Relaxed crystal structures

Mg3ZnTe4 (Pmm2), relaxed in r2SCAN+rVV10:
{"group": "Pmm2", "cell": {"a": 4.475, "b": 8.991, "c": 6.367}, "sites": [["Zn", "1a", 0, 0, 0], ["Mg", "1b", 0, 0.5, 0.0026], ["Mg", "2h", 0.5, 0.2429, 0.5013], ["Te", "1c", 0.5, 0, 0.2303], ["Te", "1d", 0.5, 0.5, 0.2599], ["Te", "2g", 0, 0.2409, 0.7599]]}
